Relaxed structures: Cs2Rb2OAt2

In Cs2Rb2OAt2, every Rb atom was replaced by Na or K. Each began in the structure of Cs2Rb2OAt2, and the atoms and the lattice relaxed within its symmetry.

Cs2Rb2OAt2 (I4/mmm), relaxed in r2SCAN (our DFT code):
{"group": "I4/mmm", "cell": {"a": 5.748, "c": 19.213}, "sites": [["At", "4e", 0, 0, 0.3621], ["Cs", "4e", 0, 0, 0.1439], ["O", "2a", 0, 0, 0], ["Rb", "4c", 0, 0.5, 0]]}

Cs2Rb2OAt2 (I4/mmm), relaxed in SG4 (VASP):
{"group": "I4/mmm", "cell": {"a": 5.719, "c": 19.158}, "sites": [["At", "4e", 0, 0, 0.3636], ["Cs", "4e", 0, 0, 0.1432], ["O", "2a", 0, 0, 0], ["Rb", "4c", 0, 0.5, 0]]}

Cs2Rb2OAt2 (I4/mmm), relaxed in r2SCAN+D3(BJ) (our DFT code):
{"group": "I4/mmm", "cell": {"a": 5.696, "c": 18.987}, "sites": [["At", "4e", 0, 0, 0.3611], ["Cs", "4e", 0, 0, 0.1454], ["O", "2a", 0, 0, 0], ["Rb", "4c", 0, 0.5, 0]]}

Cs2Rb2OAt2 (I4/mmm), relaxed in PBE0 (our DFT code):
{"group": "I4/mmm", "cell": {"a": 5.778, "c": 19.28}, "sites": [["At", "4e", 0, 0, 0.3618], ["Cs", "4e", 0, 0, 0.1427], ["O", "2a", 0, 0, 0], ["Rb", "4c", 0, 0.5, 0]]}

Cs2Na2OAt2 (I4/mmm), relaxed in PBEsol (our DFT code):
{"group": "I4/mmm", "cell": {"a": 5.219, "c": 18.457}, "sites": [["At", "4e", 0, 0, 0.3772], ["Cs", "4e", 0, 0, 0.1483], ["Na", "4c", 0, 0.5, 0], ["O", "2a", 0, 0, 0]]}

Cs2Na2OAt2 (I4/mmm), relaxed in SG4 (VASP):
{"group": "I4/mmm", "cell": {"a": 5.237, "c": 18.75}, "sites": [["At", "4e", 0, 0, 0.3789], ["Cs", "4e", 0, 0, 0.1467], ["Na", "4c", 0, 0.5, 0], ["O", "2a", 0, 0, 0]]}

Cs2Na2OAt2 (I4/mmm), relaxed in r2SCAN+D3(BJ) (our DFT code):
{"group": "I4/mmm", "cell": {"a": 5.238, "c": 18.381}, "sites": [["At", "4e", 0, 0, 0.3777], ["Cs", "4e", 0, 0, 0.1509], ["Na", "4c", 0, 0.5, 0], ["O", "2a", 0, 0, 0]]}

Cs2Na2OAt2 (I4/mmm), relaxed in HSE06 (our DFT code):
{"group": "I4/mmm", "cell": {"a": 5.29, "c": 18.871}, "sites": [["At", "4e", 0, 0, 0.3776], ["Cs", "4e", 0, 0, 0.1459], ["Na", "4c", 0, 0.5, 0], ["O", "2a", 0, 0, 0]]}

Cs2Na2OAt2 (I4/mmm), relaxed in PBE0 (our DFT code):
{"group": "I4/mmm", "cell": {"a": 5.287, "c": 18.859}, "sites": [["At", "4e", 0, 0, 0.3777], ["Cs", "4e", 0, 0, 0.146], ["Na", "4c", 0, 0.5, 0], ["O", "2a", 0, 0, 0]]}

Cs2K2OAt2 (I4/mmm), relaxed in PBEsol (our DFT code):
{"group": "I4/mmm", "cell": {"a": 5.506, "c": 18.802}, "sites": [["At", "4e", 0, 0, 0.3662], ["Cs", "4e", 0, 0, 0.1452], ["K", "4c", 0, 0.5, 0], ["O", "2a", 0, 0, 0]]}

Cs2K2OAt2 (I4/mmm), relaxed in SG4 (VASP):
{"group": "I4/mmm", "cell": {"a": 5.542, "c": 19.077}, "sites": [["At", "4e", 0, 0, 0.3672], ["Cs", "4e", 0, 0, 0.1439], ["K", "4c", 0, 0.5, 0], ["O", "2a", 0, 0, 0]]}

Cs2K2OAt2 (I4/mmm), relaxed in r2SCAN+D3(BJ) (our DFT code):
{"group": "I4/mmm", "cell": {"a": 5.532, "c": 18.812}, "sites": [["At", "4e", 0, 0, 0.3658], ["Cs", "4e", 0, 0, 0.1467], ["K", "4c", 0, 0.5, 0], ["O", "2a", 0, 0, 0]]}

Cs2K2OAt2 (I4/mmm), relaxed in HSE06 (our DFT code):
{"group": "I4/mmm", "cell": {"a": 5.603, "c": 19.201}, "sites": [["At", "4e", 0, 0, 0.366], ["Cs", "4e", 0, 0, 0.1431], ["K", "4c", 0, 0.5, 0], ["O", "2a", 0, 0, 0]]}

Cs2K2OAt2 (I4/mmm), relaxed in PBE0 (our DFT code):
{"group": "I4/mmm", "cell": {"a": 5.599, "c": 19.197}, "sites": [["At", "4e", 0, 0, 0.366], ["Cs", "4e", 0, 0, 0.1432], ["K", "4c", 0, 0.5, 0], ["O", "2a", 0, 0, 0]]}

Cs2K2OAt2 (I4/mmm), held on the lattice of Cs2Rb2OAt2, relaxed in r2SCAN (our DFT code):
{"group": "I4/mmm", "cell": {"a": 5.744, "c": 19.229}, "sites": [["At", "4e", 0, 0, 0.3695], ["Cs", "4e", 0, 0, 0.1424], ["K", "4c", 0, 0.5, 0], ["O", "2a", 0, 0, 0]]}

Cs2K2OAt2 (I4/mmm), held on the lattice of Cs2Rb2OAt2, relaxed in PBEsol (our DFT code):
{"group": "I4/mmm", "cell": {"a": 5.674, "c": 18.906}, "sites": [["At", "4e", 0, 0, 0.3692], ["Cs", "4e", 0, 0, 0.1431], ["K", "4c", 0, 0.5, 0], ["O", "2a", 0, 0, 0]]}

Cs2K2OAt2 (I4/mmm), held on the lattice of Cs2Rb2OAt2, relaxed in SG4 (VASP):
{"group": "I4/mmm", "cell": {"a": 5.718, "c": 19.152}, "sites": [["At", "4e", 0, 0, 0.3706], ["Cs", "4e", 0, 0, 0.1416], ["K", "4c", 0, 0.5, 0], ["O", "2a", 0, 0, 0]]}

Cs2K2OAt2 (I4/mmm), held on the lattice of Cs2Rb2OAt2, relaxed in r2SCAN+D3(BJ) (our DFT code):
{"group": "I4/mmm", "cell": {"a": 5.695, "c": 18.982}, "sites": [["At", "4e", 0, 0, 0.3682], ["Cs", "4e", 0, 0, 0.1443], ["K", "4c", 0, 0.5, 0], ["O", "2a", 0, 0, 0]]}

Cs2K2OAt2 (I4/mmm), held on the lattice of Cs2Rb2OAt2, relaxed in HSE06 (our DFT code):
{"group": "I4/mmm", "cell": {"a": 5.781, "c": 19.317}, "sites": [["At", "4e", 0, 0, 0.3696], ["Cs", "4e", 0, 0, 0.1405], ["K", "4c", 0, 0.5, 0], ["O", "2a", 0, 0, 0]]}

Cs2K2OAt2 (I4/mmm), held on the lattice of Cs2Rb2OAt2, relaxed in PBE0 (our DFT code):
{"group": "I4/mmm", "cell": {"a": 5.775, "c": 19.313}, "sites": [["At", "4e", 0, 0, 0.3695], ["Cs", "4e", 0, 0, 0.1406], ["K", "4c", 0, 0.5, 0], ["O", "2a", 0, 0, 0]]}
